Relaxed structures: I-42d MgGeP2(001) on Pnma Sb2S3(100)

4 cells of MgGeP2(001) on 3 of Sb2S3(100), with [100] along [001]; the film is strained by +0.2% and −2.4% in the plane and +1.5% along its normal. The learned potential PET-MAD placed the film on the substrate, for up to three pairs of terminations. DFT then relaxed up to 6 Å on each side of the interface, with the rest of the substrate held and the rest of the film rigid, and the same atoms of each slab alone.

The interface (28 Ge, 28 Mg, 56 P, 72 S and 48 Sb atoms), relaxed in r2SCAN+rVV10:
232
Lattice="0 11.2201 0 -11.5166 0 0 0 0 56" pbc="T T F"
S -10.566 2.081 7.016
S -6.727 2.081 7.016
S -2.888 2.081 7.016
Sb -8.645 0.428 7.705
Sb -4.806 0.428 7.705
Sb -0.967 0.428 7.705
S -8.645 4.945 7.756
S -4.807 4.945 7.756
S -0.968 4.945 7.756
S -10.561 9.772 8.832
S -6.722 9.772 8.832
S -2.883 9.772 8.832
Sb -10.565 3.829 8.944
Sb -6.726 3.829 8.944
Sb -2.887 3.829 8.944
Sb -8.642 7.598 9.693
Sb -4.803 7.598 9.693
Sb -0.964 7.598 9.693
S -8.642 1.307 9.976
S -4.803 1.307 9.976
S -0.964 1.307 9.976
S -10.562 6.249 10.727
S -6.724 6.249 10.727
S -2.885 6.249 10.727
Sb -10.568 10.801 11.068
Sb -6.729 10.801 11.068
Sb -2.89 10.801 11.068
S -8.643 9.023 11.744
S -4.805 9.023 11.744
S -0.966 9.023 11.744
S -10.557 3.47 12.746
S -6.718 3.47 12.746
S -2.879 3.47 12.746
Sb -8.637 5.224 13.398
Sb -4.799 5.224 13.398
Sb -0.96 5.224 13.398
S -8.637 0.681 13.67
S -4.799 0.681 13.67
S -0.96 0.681 13.67
S -10.557 6.979 14.519
S -6.718 6.979 14.519
S -2.879 6.979 14.519
Sb -10.557 1.948 14.764
Sb -6.718 1.948 14.764
Sb -2.879 1.948 14.764
Sb -8.637 9.272 15.419
Sb -4.799 9.272 15.419
Sb -0.96 9.272 15.419
S -8.637 4.241 15.664
S -4.799 4.241 15.664
S -0.96 4.241 15.664
S -10.557 10.539 16.513
S -6.718 10.539 16.513
S -2.879 10.539 16.513
Sb -10.557 5.997 16.784
Sb -6.718 5.997 16.784
Sb -2.879 5.997 16.784
S -8.637 7.751 17.437
S -4.799 7.751 17.437
S -0.96 7.751 17.437
S -10.557 2.14 18.468
S -6.718 2.14 18.468
S -2.879 2.14 18.468
Sb -8.637 0.387 19.12
Sb -4.799 0.387 19.12
Sb -0.96 0.387 19.12
S -8.637 4.929 19.392
S -4.799 4.929 19.392
S -0.96 4.929 19.392
S -10.557 9.851 20.24
S -6.718 9.851 20.24
S -2.879 9.851 20.24
Sb -10.557 3.662 20.485
Sb -6.718 3.662 20.485
Sb -2.879 3.662 20.485
Sb -8.637 7.558 21.141
Sb -4.799 7.558 21.141
Sb -0.96 7.558 21.141
S -8.637 1.369 21.386
S -4.799 1.369 21.386
S -0.96 1.369 21.386
S -10.557 6.291 22.234
S -6.718 6.291 22.234
S -2.879 6.291 22.234
Sb -10.557 10.834 22.506
Sb -6.718 10.834 22.506
Sb -2.879 10.834 22.506
S -8.637 9.08 23.158
S -4.799 9.08 23.158
S -0.96 9.08 23.158
S -6.636 3.335 24.171
S -2.879 3.327 24.192
S -10.499 3.659 24.209
Sb -4.761 4.904 24.581
Sb -0.648 5.362 24.941
Sb -8.532 6.108 25.216
S -4.696 0.524 25.298
S -8.572 0.654 25.315
S -0.904 0.711 25.319
S -10.643 7.178 25.77
S -2.482 8.259 26.121
Sb -6.667 1.943 26.189
Sb -10.438 2.191 26.233
Sb -2.834 1.948 26.299
S -7.308 7.745 26.677
S -8.535 4.343 27.035
S -4.487 4.532 26.991
Sb -4.446 9.413 26.983
S -0.727 4.304 27.268
Sb -0.9 9.735 27.447
S -2.924 10.819 28.347
Sb -10.315 5.439 28.421
Sb -8.811 8.613 28.461
Sb -5.952 5.554 28.792
S -7.188 10.342 29.102
S -4.631 7.772 29.179
Sb -2.556 6.365 29.313
S -0.727 8.089 29.405
S -11.438 0.802 29.473
P -4.424 4.055 30.19
P -9.978 3.907 30.317
S -8 7.308 30.455
P -4.779 0.206 30.942
Ge -8.01 0.458 31
P -10.33 11.176 31.072
Mg -0.633 2.694 31.197
Mg -5.918 8.977 31.178
Mg -6.368 2.738 31.269
Ge -9.226 5.66 31.635
Mg -0.18 8.996 31.582
Ge -2.699 0.834 31.671
Ge -3.481 5.623 31.688
P -7.597 10.114 32.75
P -10.671 1.309 32.782
P -4.946 1.348 32.82
P -1.85 4.403 32.771
P -7.617 4.471 32.763
P -10.611 7.051 32.841
P -4.873 7.086 32.778
P -1.977 10.172 32.864
Mg -9.088 2.864 34.068
Mg -3.316 2.884 34.111
Ge -6.229 5.755 34.148
Mg -9.061 8.582 34.123
Ge -6.267 0.057 34.235
Ge -0.495 0.068 34.235
Ge -0.496 5.72 34.152
Mg -3.373 8.541 34.166
P -7.528 1.509 35.523
P -1.756 1.5 35.54
P -10.708 4.282 35.456
P -4.952 4.298 35.466
P -7.52 7.128 35.503
P -1.761 7.119 35.503
P -10.698 9.906 35.533
P -4.961 9.915 35.554
Mg -9.115 0.099 36.848
Mg -3.357 0.099 36.848
Mg -9.115 5.709 36.848
Mg -3.357 5.709 36.848
Ge -6.236 2.904 36.861
Ge -0.477 2.904 36.861
Ge -6.236 8.514 36.861
Ge -0.477 8.514 36.861
P -10.554 1.659 38.2
P -4.796 1.659 38.2
P -7.676 4.149 38.2
P -1.917 4.149 38.2
P -10.554 7.269 38.2
P -4.796 7.269 38.2
P -7.676 9.758 38.2
P -1.917 9.758 38.2
Ge -9.115 2.904 39.539
Ge -3.357 2.904 39.539
Ge -9.115 8.514 39.539
Ge -3.357 8.514 39.539
Mg -6.236 0.099 39.552
Mg -0.478 0.099 39.552
Mg -6.236 5.709 39.552
Mg -0.478 5.709 39.552
P -7.851 1.501 40.887
P -2.093 1.501 40.887
P -10.379 4.307 40.887
P -4.62 4.307 40.887
P -7.851 7.111 40.887
P -2.093 7.111 40.887
P -10.379 9.917 40.887
P -4.62 9.917 40.887
Ge -9.115 0.099 42.236
Ge -3.357 0.099 42.236
Mg -6.236 2.904 42.223
Mg -0.478 2.904 42.223
Ge -9.115 5.709 42.236
Ge -3.357 5.709 42.236
Mg -6.236 8.514 42.223
Mg -0.478 8.514 42.223
P -7.672 4.451 43.55
P -1.914 4.451 43.55
P -7.672 10.061 43.55
P -1.914 10.061 43.55
P -10.524 1.378 43.601
P -4.766 1.378 43.601
P -10.524 6.988 43.601
P -4.766 6.988 43.601
Ge -6.251 0.099 44.863
Ge -0.493 0.099 44.863
Ge -6.251 5.709 44.863
Ge -0.493 5.709 44.863
Mg -9.025 2.899 45.001
Mg -3.267 2.899 45.001
Mg -9.025 8.509 45.001
Mg -3.267 8.509 45.001
P -10.714 4.355 46.22
P -4.956 4.355 46.22
P -10.714 9.965 46.22
P -4.956 9.965 46.22
P -7.504 1.377 46.387
P -1.746 1.377 46.387
P -7.504 6.987 46.387
P -1.746 6.987 46.387
Ge -5.789 2.577 47.392
Ge -0.031 2.577 47.392
Ge -5.789 8.188 47.392
Ge -0.031 8.188 47.392
Mg -9.39 0.206 47.809
Mg -3.632 0.206 47.809
Mg -9.39 5.816 47.809
Mg -3.632 5.816 47.809
P -10.15 2.255 49.019
P -4.392 2.255 49.019
P -10.15 7.865 49.019
P -4.392 7.865 49.019

The strained slab of I-42d MgGeP2(001) alone (28 Ge, 28 Mg and 56 P atoms), relaxed in r2SCAN+rVV10:
112
Lattice="0 11.2201 0 -11.5166 0 0 0 0 32" pbc="T T F"
P -9.927 3.858 6.64
P -4.161 3.869 6.638
P -10.551 0.291 7.204
P -4.796 0.296 7.206
Mg -6.373 3.016 7.617
Mg -0.63 3.016 7.617
Ge -8.457 0.91 8.053
Ge -2.699 0.906 8.057
Ge -9.44 5.369 8.087
Ge -3.679 5.374 8.092
Mg -11.402 9.323 8.212
Mg -5.646 9.326 8.21
P -10.746 1.405 9.113
P -4.986 1.406 9.119
P -7.574 4.629 9.174
P -1.817 4.629 9.18
P -10.545 7.104 9.167
P -4.79 7.107 9.167
P -7.73 10.215 9.283
P -1.97 10.212 9.284
Mg -9.036 2.954 10.377
Mg -3.278 2.954 10.383
Ge -6.187 5.841 10.577
Ge -0.427 5.842 10.579
Mg -9.029 8.533 10.607
Mg -3.272 8.533 10.607
Ge -6.239 0.118 10.671
Ge -0.478 0.118 10.67
P -10.643 4.344 11.847
P -4.886 4.345 11.848
P -7.495 1.597 11.925
P -1.736 1.596 11.925
P -10.655 9.957 11.939
P -4.898 9.958 11.939
P -7.449 7.171 11.967
P -1.69 7.171 11.967
Mg -9.067 0.167 13.26
Mg -3.309 0.167 13.26
Ge -6.188 2.972 13.274
Ge -0.429 2.972 13.274
Mg -9.067 5.777 13.26
Mg -3.309 5.777 13.26
Ge -6.188 8.582 13.274
Ge -0.429 8.582 13.274
P -10.506 1.727 14.612
P -4.748 1.727 14.612
P -7.628 4.217 14.612
P -1.869 4.217 14.612
P -10.506 7.337 14.612
P -4.748 7.337 14.612
P -7.628 9.827 14.612
P -1.869 9.827 14.612
Mg -6.188 0.167 15.964
Mg -0.43 0.167 15.964
Ge -9.067 2.972 15.951
Ge -3.309 2.972 15.951
Mg -6.188 5.777 15.964
Mg -0.43 5.777 15.964
Ge -9.067 8.582 15.951
Ge -3.309 8.582 15.951
P -7.803 1.569 17.3
P -2.045 1.569 17.3
P -10.331 4.375 17.3
P -4.572 4.375 17.3
P -7.803 7.179 17.3
P -2.045 7.179 17.3
P -10.331 9.985 17.3
P -4.572 9.985 17.3
Ge -9.067 0.167 18.649
Ge -3.308 0.167 18.649
Mg -6.188 2.972 18.635
Mg -0.429 2.972 18.635
Ge -9.067 5.777 18.649
Ge -3.308 5.777 18.649
Mg -6.188 8.582 18.635
Mg -0.429 8.582 18.635
P -10.476 1.446 20.013
P -4.718 1.446 20.013
P -7.624 4.519 19.962
P -1.866 4.519 19.962
P -10.476 7.056 20.013
P -4.718 7.056 20.013
P -7.624 10.129 19.962
P -1.866 10.129 19.962
Ge -6.203 0.167 21.276
Ge -0.445 0.167 21.276
Ge -6.203 5.777 21.276
Ge -0.445 5.777 21.276
Mg -8.977 2.967 21.413
Mg -3.219 2.967 21.413
Mg -8.977 8.577 21.413
Mg -3.219 8.577 21.413
P -10.666 4.423 22.632
P -4.908 4.423 22.632
P -10.666 10.033 22.632
P -4.908 10.033 22.632
P -7.456 1.446 22.8
P -1.698 1.446 22.8
P -7.456 7.056 22.8
P -1.698 7.056 22.8
Ge -11.499 2.646 23.805
Ge -5.741 2.646 23.805
Ge -11.499 8.256 23.805
Ge -5.741 8.256 23.805
Mg -9.342 0.274 24.221
Mg -3.584 0.274 24.221
Mg -9.342 5.884 24.221
Mg -3.584 5.884 24.221
P -10.102 2.323 25.431
P -4.344 2.323 25.431
P -10.102 7.933 25.431
P -4.344 7.933 25.431
